Relaxed structures: SrPtWO6

In SrPtWO6, every W atom was replaced by S or Se. Each began in the structure of SrPtWO6, and the atoms and the lattice relaxed within its symmetry.

SrPtWO6 (P312), relaxed in BEEF-vdW (VASP):
{"group": "P312", "cell": {"a": 5.333, "c": 5.387}, "sites": [["O", "6l", 0.319, 0.0349, 0.7019], ["Pt", "1f", "2/3", "1/3", 0.5], ["Sr", "1c", "1/3", "2/3", 0], ["W", "1b", 0, 0, 0.5]]}

SrPtSO6 (P312), relaxed in PBEsol (our DFT code):
{"group": "P312", "cell": {"a": 4.926, "c": 5.274}, "sites": [["O", "6l", 0.2855, 0.0138, 0.6852], ["Pt", "1f", "2/3", "1/3", 0.5], ["S", "1b", 0, 0, 0.5], ["Sr", "1c", "1/3", "2/3", 0]]}

SrPtSO6 (P312), relaxed in BEEF-vdW (VASP):
{"group": "P312", "cell": {"a": 5.009, "c": 5.347}, "sites": [["O", "6l", 0.2829, 0.0141, 0.6847], ["Pt", "1f", "2/3", "1/3", 0.5], ["S", "1b", 0, 0, 0.5], ["Sr", "1c", "1/3", "2/3", 0]]}

SrPtSO6 (P312), relaxed in r2SCAN+D3(BJ)-ATM (our DFT code):
{"group": "P312", "cell": {"a": 4.923, "c": 5.285}, "sites": [["O", "6l", 0.2842, 0.013, 0.6841], ["Pt", "1f", "2/3", "1/3", 0.5], ["S", "1b", 0, 0, 0.5], ["Sr", "1c", "1/3", "2/3", 0]]}

SrPtSeO6 (P312), relaxed in PBEsol (our DFT code):
{"group": "P312", "cell": {"a": 5.067, "c": 5.35}, "sites": [["O", "6l", 0.3096, 0.024, 0.6943], ["Pt", "1f", "2/3", "1/3", 0.5], ["Se", "1b", 0, 0, 0.5], ["Sr", "1c", "1/3", "2/3", 0]]}

SrPtSeO6 (P312), relaxed in BEEF-vdW (VASP):
{"group": "P312", "cell": {"a": 5.158, "c": 5.441}, "sites": [["O", "6l", 0.3085, 0.025, 0.6945], ["Pt", "1f", "2/3", "1/3", 0.5], ["Se", "1b", 0, 0, 0.5], ["Sr", "1c", "1/3", "2/3", 0]]}

SrPtSeO6 (P312), relaxed in r2SCAN+D3(BJ)-ATM (our DFT code):
{"group": "P312", "cell": {"a": 5.058, "c": 5.361}, "sites": [["O", "6l", 0.3064, 0.0225, 0.693], ["Pt", "1f", "2/3", "1/3", 0.5], ["Se", "1b", 0, 0, 0.5], ["Sr", "1c", "1/3", "2/3", 0]]}

SrPtSeO6 (P312), held on the lattice of SrPtWO6, relaxed in r2SCAN (our DFT code):
{"group": "P312", "cell": {"a": 5.254, "c": 5.322}, "sites": [["O", "6l", 0.3064, 0.0274, 0.6922], ["Pt", "1f", "2/3", "1/3", 0.5], ["Se", "1b", 0, 0, 0.5], ["Sr", "1c", "1/3", "2/3", 0]]}

SrPtSeO6 (P312), held on the lattice of SrPtWO6, relaxed in PBEsol (our DFT code):
{"group": "P312", "cell": {"a": 5.242, "c": 5.29}, "sites": [["O", "6l", 0.3105, 0.0286, 0.6941], ["Pt", "1f", "2/3", "1/3", 0.5], ["Se", "1b", 0, 0, 0.5], ["Sr", "1c", "1/3", "2/3", 0]]}

SrPtSeO6 (P312), held on the lattice of SrPtWO6, relaxed in BEEF-vdW (VASP):
{"group": "P312", "cell": {"a": 5.332, "c": 5.386}, "sites": [["O", "6l", 0.3089, 0.0291, 0.6946], ["Pt", "1f", "2/3", "1/3", 0.5], ["Se", "1b", 0, 0, 0.5], ["Sr", "1c", "1/3", "2/3", 0]]}

SrPtSeO6 (P312), held on the lattice of SrPtWO6, relaxed in r2SCAN+D3(BJ)-ATM (our DFT code):
{"group": "P312", "cell": {"a": 5.248, "c": 5.289}, "sites": [["O", "6l", 0.3064, 0.0273, 0.6932], ["Pt", "1f", "2/3", "1/3", 0.5], ["Se", "1b", 0, 0, 0.5], ["Sr", "1c", "1/3", "2/3", 0]]}
